Relaxed structures from a DFT study of an adlayer of C2H4 on Ir(211)

They can include metastable forms and reference structures, such as a clean host or a free molecule. Learned potentials proposed many of the starting structures, and made any amorphous part.

A slab (C2H4Ir72), relaxed in rev-vdW-DF2 with the first 36 atoms held:
78
Lattice="10.5678 0 0 -2.1136 10.3543 0 0 0 25" pbc="T T F"
Ir 9.511 0.863 6
Ir 7.397 2.589 6
Ir 5.284 4.314 6
Ir 3.17 6.04 6
Ir 1.057 7.766 6
Ir -1.057 9.492 6
Ir 3.523 0 6.788
Ir 1.409 1.726 6.788
Ir -0.705 3.451 6.788
Ir 7.75 5.177 6.788
Ir 5.636 6.903 6.788
Ir 3.523 8.629 6.788
Ir 5.988 0.863 7.575
Ir 3.875 2.589 7.575
Ir 1.761 4.314 7.575
Ir -0.352 6.04 7.575
Ir 8.102 7.766 7.575
Ir 5.988 9.492 7.575
Ir 0 0 8.363
Ir 8.454 1.726 8.363
Ir 6.341 3.451 8.363
Ir 4.227 5.177 8.363
Ir 2.114 6.903 8.363
Ir 0 8.629 8.363
Ir 2.466 0.863 9.151
Ir 0.352 2.589 9.151
Ir 8.806 4.314 9.151
Ir 6.693 6.04 9.151
Ir 4.579 7.766 9.151
Ir 2.466 9.492 9.151
Ir 7.045 0 9.938
Ir 4.932 1.726 9.938
Ir 2.818 3.451 9.938
Ir 0.705 5.177 9.938
Ir -1.409 6.903 9.938
Ir 7.045 8.629 9.938
Ir 9.496 0.844 10.716
Ir 7.379 2.571 10.719
Ir 5.27 4.295 10.719
Ir 3.156 6.022 10.722
Ir 1.041 7.748 10.719
Ir -1.07 9.47 10.72
Ir 1.388 1.697 11.456
Ir 9.84 3.425 11.456
Ir 7.727 5.154 11.457
Ir 5.618 6.876 11.455
Ir 3.5 8.605 11.455
Ir 1.391 10.328 11.457
Ir 6.002 0.868 12.267
Ir 3.879 2.592 12.256
Ir 1.767 4.321 12.254
Ir -0.349 6.045 12.256
Ir 8.104 7.781 12.267
Ir 5.998 9.504 12.253
Ir 8.453 1.725 13.133
Ir 6.34 3.449 13.148
Ir 4.229 5.176 13.148
Ir 2.112 6.905 13.148
Ir -0.002 8.627 13.148
Ir -2.113 10.353 13.133
Ir 2.45 0.848 13.776
Ir 0.343 2.577 13.774
Ir 8.795 4.295 13.776
Ir 6.687 6.025 13.784
Ir 4.561 7.743 13.771
Ir 2.452 9.483 13.784
Ir 4.855 1.666 14.5
Ir 2.756 3.377 14.501
Ir 0.644 5.102 14.501
Ir 9.116 6.816 14.5
Ir 6.962 8.559 14.541
Ir 4.879 10.258 14.541
C 8.003 0.193 16.377
H 8.27 1.258 16.43
C 7.041 9.608 16.376
H 8.031 10.083 16.428
H 6.953 8.775 17.094
H 5.092 10.293 17.095

A slab (C2H4Ir72), relaxed in rev-vdW-DF2 with the first 36 atoms held:
78
Lattice="10.5678 0 0 -2.1136 10.3543 0 0 0 25" pbc="T T F"
Ir 9.511 0.863 6
Ir 7.397 2.589 6
Ir 5.284 4.314 6
Ir 3.17 6.04 6
Ir 1.057 7.766 6
Ir -1.057 9.492 6
Ir 3.523 0 6.788
Ir 1.409 1.726 6.788
Ir -0.705 3.451 6.788
Ir 7.75 5.177 6.788
Ir 5.636 6.903 6.788
Ir 3.523 8.629 6.788
Ir 5.988 0.863 7.575
Ir 3.875 2.589 7.575
Ir 1.761 4.314 7.575
Ir -0.352 6.04 7.575
Ir 8.102 7.766 7.575
Ir 5.988 9.492 7.575
Ir 0 0 8.363
Ir 8.454 1.726 8.363
Ir 6.341 3.451 8.363
Ir 4.227 5.177 8.363
Ir 2.114 6.903 8.363
Ir 0 8.629 8.363
Ir 2.466 0.863 9.151
Ir 0.352 2.589 9.151
Ir 8.806 4.314 9.151
Ir 6.693 6.04 9.151
Ir 4.579 7.766 9.151
Ir 2.466 9.492 9.151
Ir 7.045 0 9.938
Ir 4.932 1.726 9.938
Ir 2.818 3.451 9.938
Ir 0.705 5.177 9.938
Ir -1.409 6.903 9.938
Ir 7.045 8.629 9.938
Ir 9.496 0.846 10.716
Ir 7.378 2.568 10.715
Ir 5.269 4.294 10.719
Ir 3.156 6.021 10.717
Ir 1.04 7.745 10.719
Ir -1.069 9.468 10.72
Ir 1.39 1.698 11.457
Ir 9.844 3.429 11.454
Ir 7.729 5.157 11.456
Ir 5.619 6.878 11.459
Ir 3.505 8.603 11.456
Ir 1.394 10.328 11.454
Ir 6.019 0.849 12.291
Ir 3.889 2.59 12.259
Ir 1.773 4.321 12.254
Ir -0.356 6.056 12.264
Ir 8.085 7.789 12.289
Ir 5.992 9.494 12.255
Ir 0.002 0.006 13.123
Ir 8.469 1.732 13.129
Ir 6.345 3.449 13.143
Ir 4.229 5.177 13.152
Ir 2.118 6.902 13.151
Ir 0 8.632 13.15
Ir 2.455 0.854 13.776
Ir 0.35 2.584 13.775
Ir 8.802 4.293 13.776
Ir 6.684 6.006 13.771
Ir 4.563 7.743 13.77
Ir 2.44 9.469 13.771
Ir 4.863 1.647 14.499
Ir 2.766 3.377 14.503
Ir 0.649 5.108 14.499
Ir 9.112 6.806 14.5
Ir 4.855 10.334 14.54
Ir 7.028 8.566 14.578
C 6.346 9.82 16.239
H 9.106 0.328 16.423
H 5.237 10.045 16.463
C 6.774 8.51 16.682
H 6.022 7.773 16.977
H 7.718 8.442 17.228

A slab (C2H4Ir72), relaxed in rev-vdW-DF2 with the first 36 atoms held:
78
Lattice="10.5678 0 0 -2.1136 10.3543 0 0 0 25" pbc="T T F"
Ir 9.511 0.863 6
Ir 7.397 2.589 6
Ir 5.284 4.314 6
Ir 3.17 6.04 6
Ir 1.057 7.766 6
Ir -1.057 9.492 6
Ir 3.523 0 6.788
Ir 1.409 1.726 6.788
Ir -0.705 3.451 6.788
Ir 7.75 5.177 6.788
Ir 5.636 6.903 6.788
Ir 3.523 8.629 6.788
Ir 5.988 0.863 7.575
Ir 3.875 2.589 7.575
Ir 1.761 4.314 7.575
Ir -0.352 6.04 7.575
Ir 8.102 7.766 7.575
Ir 5.988 9.492 7.575
Ir 0 0 8.363
Ir 8.454 1.726 8.363
Ir 6.341 3.451 8.363
Ir 4.227 5.177 8.363
Ir 2.114 6.903 8.363
Ir 0 8.629 8.363
Ir 2.466 0.863 9.151
Ir 0.352 2.589 9.151
Ir 8.806 4.314 9.151
Ir 6.693 6.04 9.151
Ir 4.579 7.766 9.151
Ir 2.466 9.492 9.151
Ir 7.045 0 9.938
Ir 4.932 1.726 9.938
Ir 2.818 3.451 9.938
Ir 0.705 5.177 9.938
Ir -1.409 6.903 9.938
Ir 7.045 8.629 9.938
Ir 9.495 0.841 10.723
Ir 7.379 2.569 10.723
Ir 5.269 4.295 10.715
Ir 3.157 6.022 10.719
Ir 1.042 7.749 10.719
Ir -1.072 9.473 10.715
Ir 1.389 1.7 11.453
Ir 9.844 3.428 11.451
Ir 7.728 5.153 11.453
Ir 5.615 6.881 11.457
Ir 3.503 8.604 11.459
Ir 1.392 10.33 11.457
Ir 6.008 0.853 12.285
Ir 3.886 2.591 12.254
Ir 1.763 4.324 12.252
Ir -0.343 6.044 12.252
Ir 8.102 7.777 12.254
Ir 5.974 9.509 12.285
Ir -0.001 0.003 13.15
Ir 8.46 1.734 13.127
Ir 6.343 3.45 13.149
Ir 4.226 5.172 13.142
Ir -0.004 8.627 13.142
Ir 2.114 6.903 13.15
Ir 2.446 0.845 13.774
Ir 0.34 2.58 13.774
Ir 8.801 4.3 13.774
Ir 6.68 6.016 13.774
Ir 4.572 7.738 13.776
Ir 2.441 9.478 13.776
Ir 4.836 1.676 14.491
Ir 2.755 3.377 14.496
Ir 0.643 5.102 14.504
Ir 9.098 6.826 14.496
Ir 7.016 8.524 14.491
Ir 4.898 10.313 14.576
C 7.649 0.743 16.478
H 8.729 0.617 16.59
H 7.295 1.771 16.595
C 4.657 10.006 16.719
H 5.056 9.035 17.019
H 3.625 10.188 17.023

A slab (C2H4Ir72), relaxed in rev-vdW-DF2 with the first 36 atoms held:
78
Lattice="10.5678 0 0 -2.1136 10.3543 0 0 0 25" pbc="T T F"
Ir 9.511 0.863 6
Ir 7.397 2.589 6
Ir 5.284 4.314 6
Ir 3.17 6.04 6
Ir 1.057 7.766 6
Ir -1.057 9.492 6
Ir 3.523 0 6.788
Ir 1.409 1.726 6.788
Ir -0.705 3.451 6.788
Ir 7.75 5.177 6.788
Ir 5.636 6.903 6.788
Ir 3.523 8.629 6.788
Ir 5.988 0.863 7.575
Ir 3.875 2.589 7.575
Ir 1.761 4.314 7.575
Ir -0.352 6.04 7.575
Ir 8.102 7.766 7.575
Ir 5.988 9.492 7.575
Ir 0 0 8.363
Ir 8.454 1.726 8.363
Ir 6.341 3.451 8.363
Ir 4.227 5.177 8.363
Ir 2.114 6.903 8.363
Ir 0 8.629 8.363
Ir 2.466 0.863 9.151
Ir 0.352 2.589 9.151
Ir 8.806 4.314 9.151
Ir 6.693 6.04 9.151
Ir 4.579 7.766 9.151
Ir 2.466 9.492 9.151
Ir 7.045 0 9.938
Ir 4.932 1.726 9.938
Ir 2.818 3.451 9.938
Ir 0.705 5.177 9.938
Ir -1.409 6.903 9.938
Ir 7.045 8.629 9.938
Ir 9.492 0.844 10.718
Ir 7.382 2.568 10.716
Ir 5.269 4.296 10.719
Ir 3.154 6.021 10.719
Ir 1.043 7.744 10.718
Ir -1.069 9.473 10.72
Ir 1.388 1.701 11.455
Ir 9.843 3.43 11.452
Ir 7.729 5.153 11.456
Ir 5.618 6.877 11.457
Ir 3.506 8.604 11.454
Ir 1.392 10.329 11.457
Ir 6.002 0.862 12.257
Ir 3.878 2.598 12.254
Ir 1.762 4.329 12.259
Ir -0.37 6.064 12.284
Ir 8.107 7.777 12.262
Ir 6.012 9.48 12.28
Ir 0.001 0.003 13.125
Ir 8.458 1.732 13.149
Ir 6.339 3.444 13.148
Ir 2.119 6.909 13.147
Ir 0.009 8.64 13.138
Ir 4.225 5.177 13.152
Ir 2.459 0.86 13.777
Ir 0.346 2.576 13.775
Ir 8.791 4.284 13.769
Ir 6.667 6.003 13.768
Ir 4.564 7.751 13.776
Ir 2.457 9.481 13.777
Ir 4.876 1.653 14.498
Ir 2.755 3.384 14.503
Ir 0.643 5.097 14.498
Ir 9.148 6.814 14.538
Ir 4.863 10.292 14.498
Ir 6.985 8.593 14.571
C 7.989 7.778 16.337
H -1.459 7.493 16.379
H -2.017 9.9 16.359
C 7.724 9.192 16.466
H 7.371 7.057 16.873
H 6.931 9.512 17.145

A slab (C4H8Ir72), relaxed in rev-vdW-DF2 with the first 36 atoms held:
84
Lattice="10.5678 0 0 -2.1136 10.3543 0 0 0 25" pbc="T T F"
Ir 9.511 0.863 6
Ir 7.397 2.589 6
Ir 5.284 4.314 6
Ir 3.17 6.04 6
Ir 1.057 7.766 6
Ir -1.057 9.492 6
Ir 3.523 0 6.788
Ir 1.409 1.726 6.788
Ir -0.705 3.451 6.788
Ir 7.75 5.177 6.788
Ir 5.636 6.903 6.788
Ir 3.523 8.629 6.788
Ir 5.988 0.863 7.575
Ir 3.875 2.589 7.575
Ir 1.761 4.314 7.575
Ir -0.352 6.04 7.575
Ir 8.102 7.766 7.575
Ir 5.988 9.492 7.575
Ir 0 0 8.363
Ir 8.454 1.726 8.363
Ir 6.341 3.451 8.363
Ir 4.227 5.177 8.363
Ir 2.114 6.903 8.363
Ir 0 8.629 8.363
Ir 2.466 0.863 9.151
Ir 0.352 2.589 9.151
Ir 8.806 4.314 9.151
Ir 6.693 6.04 9.151
Ir 4.579 7.766 9.151
Ir 2.466 9.492 9.151
Ir 7.045 0 9.938
Ir 4.932 1.726 9.938
Ir 2.818 3.451 9.938
Ir 0.705 5.177 9.938
Ir -1.409 6.903 9.938
Ir 7.045 8.629 9.938
Ir 9.493 0.846 10.721
Ir 7.382 2.57 10.719
Ir 5.271 4.293 10.721
Ir 3.154 6.021 10.715
Ir 1.04 7.745 10.718
Ir -1.072 9.472 10.715
Ir 1.389 1.7 11.456
Ir 9.841 3.432 11.457
Ir 7.735 5.152 11.457
Ir 5.615 6.878 11.456
Ir 3.504 8.604 11.459
Ir 1.388 10.331 11.459
Ir 5.992 0.868 12.257
Ir 3.878 2.605 12.267
Ir 1.771 4.326 12.254
Ir -0.34 6.055 12.285
Ir 8.111 7.778 12.254
Ir 6.004 9.498 12.267
Ir 0.002 0.001 13.132
Ir 8.454 1.728 13.147
Ir 6.343 3.451 13.147
Ir 4.228 5.179 13.132
Ir 2.113 6.904 13.126
Ir 0.001 8.629 13.127
Ir 2.462 0.852 13.783
Ir 0.336 2.561 13.772
Ir 8.797 4.303 13.79
Ir 6.67 6.019 13.773
Ir 4.568 7.76 13.783
Ir 2.451 9.473 13.775
Ir 4.889 1.64 14.502
Ir 2.74 3.38 14.544
Ir 0.667 5.069 14.537
Ir 9.06 6.844 14.537
Ir 6.991 8.538 14.544
Ir 4.856 10.295 14.502
C 2.813 4.445 16.375
H 3.803 4.92 16.422
C 1.663 5.388 16.37
H 1.937 6.452 16.41
C -1.395 7.885 16.369
H -0.406 8.363 16.41
C 8.02 8.825 16.373
H 8.289 9.89 16.417
H 2.724 3.62 17.101
H 0.868 5.146 17.095
H 9.092 7.057 17.095
H 7.231 8.577 17.102

A slab (C4H8Ir72), relaxed in rev-vdW-DF2 with the first 36 atoms held:
84
Lattice="10.5678 0 0 -2.1136 10.3543 0 0 0 25" pbc="T T F"
Ir 9.511 0.863 6
Ir 7.397 2.589 6
Ir 5.284 4.314 6
Ir 3.17 6.04 6
Ir 1.057 7.766 6
Ir -1.057 9.492 6
Ir 3.523 0 6.788
Ir 1.409 1.726 6.788
Ir -0.705 3.451 6.788
Ir 7.75 5.177 6.788
Ir 5.636 6.903 6.788
Ir 3.523 8.629 6.788
Ir 5.988 0.863 7.575
Ir 3.875 2.589 7.575
Ir 1.761 4.314 7.575
Ir -0.352 6.04 7.575
Ir 8.102 7.766 7.575
Ir 5.988 9.492 7.575
Ir 0 0 8.363
Ir 8.454 1.726 8.363
Ir 6.341 3.451 8.363
Ir 4.227 5.177 8.363
Ir 2.114 6.903 8.363
Ir 0 8.629 8.363
Ir 2.466 0.863 9.151
Ir 0.352 2.589 9.151
Ir 8.806 4.314 9.151
Ir 6.693 6.04 9.151
Ir 4.579 7.766 9.151
Ir 2.466 9.492 9.151
Ir 7.045 0 9.938
Ir 4.932 1.726 9.938
Ir 2.818 3.451 9.938
Ir 0.705 5.177 9.938
Ir -1.409 6.903 9.938
Ir 7.045 8.629 9.938
Ir 9.495 0.847 10.714
Ir 7.377 2.568 10.715
Ir 5.268 4.29 10.715
Ir 3.158 6.021 10.714
Ir 1.035 7.747 10.719
Ir -1.071 9.466 10.719
Ir 1.391 1.703 11.458
Ir 9.846 3.434 11.457
Ir 7.736 5.16 11.456
Ir 5.623 6.882 11.457
Ir 3.505 8.606 11.458
Ir 1.394 10.335 11.453
Ir 6.016 0.857 12.294
Ir 3.863 2.614 12.294
Ir 1.768 4.32 12.256
Ir -0.333 6.037 12.297
Ir 8.096 7.784 12.296
Ir 5.993 9.5 12.256
Ir 0.003 0.012 13.125
Ir 8.469 1.736 13.133
Ir 6.343 3.455 13.138
Ir 4.234 5.194 13.133
Ir 2.125 6.909 13.125
Ir 0.003 8.632 13.152
Ir 2.45 0.837 13.771
Ir 0.341 2.574 13.768
Ir 8.783 4.292 13.77
Ir 6.676 6.012 13.77
Ir 4.568 7.752 13.768
Ir 2.444 9.471 13.771
Ir 4.862 1.64 14.501
Ir 2.825 3.373 14.544
Ir 9.087 6.815 14.503
Ir 4.853 10.345 14.544
Ir 0.652 5.154 14.58
Ir 7.034 8.573 14.58
C 2.02 4.734 16.236
C 6.352 9.835 16.235
H 9.114 0.343 16.41
H 2.729 5.545 16.419
H 2.47 3.697 16.465
H 5.246 10.063 16.468
C 0.648 4.886 16.68
C 6.787 8.527 16.681
H 0.081 3.999 16.974
H 6.038 7.79 16.985
H 0.392 5.794 17.234
H 7.731 8.466 17.23

A slab (C4H8Ir72), relaxed in rev-vdW-DF2 with the first 36 atoms held:
84
Lattice="10.5678 0 0 -2.1136 10.3543 0 0 0 25" pbc="T T F"
Ir 9.511 0.863 6
Ir 7.397 2.589 6
Ir 5.284 4.314 6
Ir 3.17 6.04 6
Ir 1.057 7.766 6
Ir -1.057 9.492 6
Ir 3.523 0 6.788
Ir 1.409 1.726 6.788
Ir -0.705 3.451 6.788
Ir 7.75 5.177 6.788
Ir 5.636 6.903 6.788
Ir 3.523 8.629 6.788
Ir 5.988 0.863 7.575
Ir 3.875 2.589 7.575
Ir 1.761 4.314 7.575
Ir -0.352 6.04 7.575
Ir 8.102 7.766 7.575
Ir 5.988 9.492 7.575
Ir 0 0 8.363
Ir 8.454 1.726 8.363
Ir 6.341 3.451 8.363
Ir 4.227 5.177 8.363
Ir 2.114 6.903 8.363
Ir 0 8.629 8.363
Ir 2.466 0.863 9.151
Ir 0.352 2.589 9.151
Ir 8.806 4.314 9.151
Ir 6.693 6.04 9.151
Ir 4.579 7.766 9.151
Ir 2.466 9.492 9.151
Ir 7.045 0 9.938
Ir 4.932 1.726 9.938
Ir 2.818 3.451 9.938
Ir 0.705 5.177 9.938
Ir -1.409 6.903 9.938
Ir 7.045 8.629 9.938
Ir 9.496 0.845 10.719
Ir 7.378 2.571 10.719
Ir 5.271 4.292 10.719
Ir 3.155 6.022 10.719
Ir 1.038 7.749 10.719
Ir -1.07 9.47 10.719
Ir 1.392 1.699 11.456
Ir 9.84 3.429 11.456
Ir 7.731 5.155 11.46
Ir 5.619 6.876 11.456
Ir 3.499 8.607 11.456
Ir 1.391 10.332 11.46
Ir 6.001 0.869 12.267
Ir 3.878 2.602 12.267
Ir 1.772 4.328 12.253
Ir -0.34 6.046 12.267
Ir 8.105 7.779 12.267
Ir 5.999 9.505 12.253
Ir 8.452 1.729 13.131
Ir 6.34 3.45 13.149
Ir 4.231 5.175 13.132
Ir 2.111 6.906 13.131
Ir -0.001 8.627 13.149
Ir -2.11 10.353 13.131
Ir 2.455 0.847 13.784
Ir 0.337 2.57 13.771
Ir 8.793 4.301 13.784
Ir 6.683 6.024 13.784
Ir 4.564 7.747 13.771
Ir 2.452 9.478 13.784
Ir 4.874 1.656 14.504
Ir 2.735 3.383 14.54
Ir 0.654 5.082 14.54
Ir 9.102 6.833 14.504
Ir 6.962 8.56 14.54
Ir 4.881 10.26 14.54
C 8.019 0.212 16.368
H 8.29 1.277 16.409
C 2.826 4.444 16.371
H 3.817 4.916 16.418
C 1.676 5.387 16.369
H 1.946 6.451 16.412
C 7.054 9.623 16.37
H 8.046 10.095 16.416
H 2.737 3.618 17.096
H 0.884 5.142 17.096
H 6.966 8.798 17.096
H 5.114 10.324 17.096

A slab (C4H8Ir72), relaxed in rev-vdW-DF2 with the first 36 atoms held:
84
Lattice="10.5678 0 0 -2.1136 10.3543 0 0 0 25" pbc="T T F"
Ir 9.511 0.863 6
Ir 7.397 2.589 6
Ir 5.284 4.314 6
Ir 3.17 6.04 6
Ir 1.057 7.766 6
Ir -1.057 9.492 6
Ir 3.523 0 6.788
Ir 1.409 1.726 6.788
Ir -0.705 3.451 6.788
Ir 7.75 5.177 6.788
Ir 5.636 6.903 6.788
Ir 3.523 8.629 6.788
Ir 5.988 0.863 7.575
Ir 3.875 2.589 7.575
Ir 1.761 4.314 7.575
Ir -0.352 6.04 7.575
Ir 8.102 7.766 7.575
Ir 5.988 9.492 7.575
Ir 0 0 8.363
Ir 8.454 1.726 8.363
Ir 6.341 3.451 8.363
Ir 4.227 5.177 8.363
Ir 2.114 6.903 8.363
Ir 0 8.629 8.363
Ir 2.466 0.863 9.151
Ir 0.352 2.589 9.151
Ir 8.806 4.314 9.151
Ir 6.693 6.04 9.151
Ir 4.579 7.766 9.151
Ir 2.466 9.492 9.151
Ir 7.045 0 9.938
Ir 4.932 1.726 9.938
Ir 2.818 3.451 9.938
Ir 0.705 5.177 9.938
Ir -1.409 6.903 9.938
Ir 7.045 8.629 9.938
Ir 9.49 0.847 10.718
Ir 7.379 2.569 10.719
Ir 5.267 4.292 10.713
Ir 3.155 6.022 10.716
Ir 1.036 7.744 10.715
Ir -1.073 9.472 10.715
Ir 1.387 1.707 11.459
Ir 9.843 3.437 11.459
Ir 7.735 5.158 11.457
Ir 5.619 6.885 11.458
Ir 3.505 8.607 11.457
Ir 1.39 10.337 11.452
Ir 6.001 0.871 12.267
Ir 3.853 2.623 12.289
Ir 1.757 4.328 12.258
Ir -0.348 6.048 12.326
Ir 8.114 7.764 12.263
Ir 6.014 9.486 12.289
Ir 0.007 0.011 13.126
Ir 6.338 3.461 13.145
Ir 4.231 5.196 13.132
Ir 2.117 6.91 13.118
Ir 0.006 8.645 13.129
Ir 8.459 1.73 13.155
Ir 2.455 0.841 13.769
Ir 0.337 2.571 13.77
Ir 8.771 4.283 13.769
Ir 6.668 6.025 13.769
Ir 4.551 7.76 13.769
Ir 2.451 9.484 13.774
Ir 4.873 1.648 14.498
Ir 2.819 3.376 14.543
Ir 9.124 6.838 14.535
Ir 4.844 10.299 14.502
Ir 0.644 5.148 14.588
Ir 6.987 8.607 14.579
C 2.022 4.72 16.23
C 8.321 8.196 16.257
H 2.488 3.683 16.449
H 2.721 5.537 16.427
H -1.528 8.996 16.449
H 8.747 7.152 16.476
C 0.65 4.84 16.683
C 6.945 8.361 16.681
H 0.101 3.938 16.965
H 6.368 7.479 16.975
H 6.684 9.275 17.22
H 0.387 5.732 17.259

A slab (C6H12Ir72), relaxed in rev-vdW-DF2 with the first 36 atoms held:
90
Lattice="10.5678 0 0 -2.1136 10.3543 0 0 0 25" pbc="T T F"
Ir 9.511 0.863 6
Ir 7.397 2.589 6
Ir 5.284 4.314 6
Ir 3.17 6.04 6
Ir 1.057 7.766 6
Ir -1.057 9.492 6
Ir 3.523 0 6.788
Ir 1.409 1.726 6.788
Ir -0.705 3.451 6.788
Ir 7.75 5.177 6.788
Ir 5.636 6.903 6.788
Ir 3.523 8.629 6.788
Ir 5.988 0.863 7.575
Ir 3.875 2.589 7.575
Ir 1.761 4.314 7.575
Ir -0.352 6.04 7.575
Ir 8.102 7.766 7.575
Ir 5.988 9.492 7.575
Ir 0 0 8.363
Ir 8.454 1.726 8.363
Ir 6.341 3.451 8.363
Ir 4.227 5.177 8.363
Ir 2.114 6.903 8.363
Ir 0 8.629 8.363
Ir 2.466 0.863 9.151
Ir 0.352 2.589 9.151
Ir 8.806 4.314 9.151
Ir 6.693 6.04 9.151
Ir 4.579 7.766 9.151
Ir 2.466 9.492 9.151
Ir 7.045 0 9.938
Ir 4.932 1.726 9.938
Ir 2.818 3.451 9.938
Ir 0.705 5.177 9.938
Ir -1.409 6.903 9.938
Ir 7.045 8.629 9.938
Ir 9.494 0.842 10.719
Ir 7.381 2.569 10.714
Ir 5.267 4.294 10.719
Ir 3.154 6.02 10.714
Ir 1.04 7.745 10.719
Ir -1.073 9.472 10.714
Ir 1.394 1.702 11.459
Ir 9.843 3.432 11.459
Ir 7.734 5.153 11.459
Ir 5.615 6.883 11.459
Ir 3.507 8.604 11.459
Ir 1.388 10.335 11.459
Ir 5.999 0.875 12.256
Ir 3.888 2.604 12.285
Ir 1.771 4.327 12.256
Ir -0.339 6.056 12.285
Ir 8.112 7.778 12.256
Ir 6.002 9.507 12.285
Ir 0.003 0.003 13.126
Ir 8.456 1.729 13.126
Ir 6.344 3.454 13.125
Ir 4.229 5.181 13.126
Ir 2.117 6.905 13.126
Ir 0.002 8.632 13.126
Ir 2.459 0.855 13.79
Ir 0.332 2.563 13.773
Ir 8.8 4.306 13.79
Ir 6.672 6.015 13.773
Ir 4.573 7.758 13.79
Ir 2.445 9.466 13.773
Ir 4.892 1.624 14.541
Ir 2.726 3.392 14.54
Ir 0.665 5.075 14.541
Ir 9.067 6.844 14.541
Ir 7.006 8.527 14.54
Ir 4.84 10.295 14.541
C 7.059 0.996 16.369
H 8.048 1.474 16.404
C 5.907 1.939 16.369
H 6.18 3.004 16.401
C 2.833 4.444 16.37
H 3.823 4.921 16.408
C 1.681 5.388 16.369
H 1.955 6.452 16.403
C -1.4 7.899 16.37
H -0.41 8.375 16.408
C 8.017 8.843 16.369
H 8.291 9.908 16.404
H 6.98 0.177 17.103
H 5.12 1.701 17.103
H 2.752 3.624 17.103
H 0.893 5.149 17.104
H 9.086 7.079 17.104
H 7.228 8.606 17.103

A slab (C6H12Ir72), relaxed in rev-vdW-DF2 with the first 36 atoms held:
90
Lattice="10.5678 0 0 -2.1136 10.3543 0 0 0 25" pbc="T T F"
Ir 9.511 0.863 6
Ir 7.397 2.589 6
Ir 5.284 4.314 6
Ir 3.17 6.04 6
Ir 1.057 7.766 6
Ir -1.057 9.492 6
Ir 3.523 0 6.788
Ir 1.409 1.726 6.788
Ir -0.705 3.451 6.788
Ir 7.75 5.177 6.788
Ir 5.636 6.903 6.788
Ir 3.523 8.629 6.788
Ir 5.988 0.863 7.575
Ir 3.875 2.589 7.575
Ir 1.761 4.314 7.575
Ir -0.352 6.04 7.575
Ir 8.102 7.766 7.575
Ir 5.988 9.492 7.575
Ir 0 0 8.363
Ir 8.454 1.726 8.363
Ir 6.341 3.451 8.363
Ir 4.227 5.177 8.363
Ir 2.114 6.903 8.363
Ir 0 8.629 8.363
Ir 2.466 0.863 9.151
Ir 0.352 2.589 9.151
Ir 8.806 4.314 9.151
Ir 6.693 6.04 9.151
Ir 4.579 7.766 9.151
Ir 2.466 9.492 9.151
Ir 7.045 0 9.938
Ir 4.932 1.726 9.938
Ir 2.818 3.451 9.938
Ir 0.705 5.177 9.938
Ir -1.409 6.903 9.938
Ir 7.045 8.629 9.938
Ir 9.493 0.842 10.718
Ir 7.379 2.568 10.71
Ir 5.264 4.293 10.714
Ir 3.153 6.024 10.718
Ir 1.038 7.744 10.714
Ir -1.071 9.473 10.714
Ir 1.392 1.707 11.463
Ir 9.845 3.432 11.457
Ir 7.731 5.159 11.457
Ir 5.618 6.888 11.462
Ir 3.511 8.611 11.458
Ir 1.391 10.341 11.454
Ir 6.003 0.879 12.261
Ir 3.867 2.618 12.303
Ir 1.764 4.33 12.267
Ir -0.349 6.049 12.315
Ir 8.114 7.765 12.258
Ir 6.019 9.488 12.31
Ir 0.009 0.004 13.123
Ir 8.454 1.727 13.126
Ir 6.346 3.464 13.128
Ir 4.232 5.184 13.123
Ir 2.124 6.919 13.13
Ir 0.007 8.655 13.126
Ir 2.457 0.857 13.783
Ir 0.321 2.558 13.769
Ir 8.777 4.28 13.765
Ir 6.676 6.02 13.769
Ir 4.559 7.753 13.778
Ir 2.444 9.478 13.772
Ir 4.892 1.635 14.535
Ir 0.62 5.142 14.537
Ir 9.155 6.83 14.537
Ir 4.832 10.291 14.534
Ir 2.782 3.41 14.578
Ir 7.006 8.587 14.586
C 1.788 4.214 16.35
C 8.357 8.169 16.25
C 7.052 0.982 16.37
H 8.049 1.444 16.42
C 5.913 1.937 16.366
H 6.195 2.998 16.403
H 1.264 5.24 16.394
H 3.732 5.227 16.35
C 3.228 4.262 16.461
H 8.819 7.135 16.465
H -1.514 8.986 16.453
C 6.977 8.287 16.677
H 1.222 3.45 16.888
H 6.429 7.383 16.959
H 6.95 0.16 17.098
H 5.124 1.701 17.1
H 3.721 3.56 17.137
H 6.697 9.182 17.239
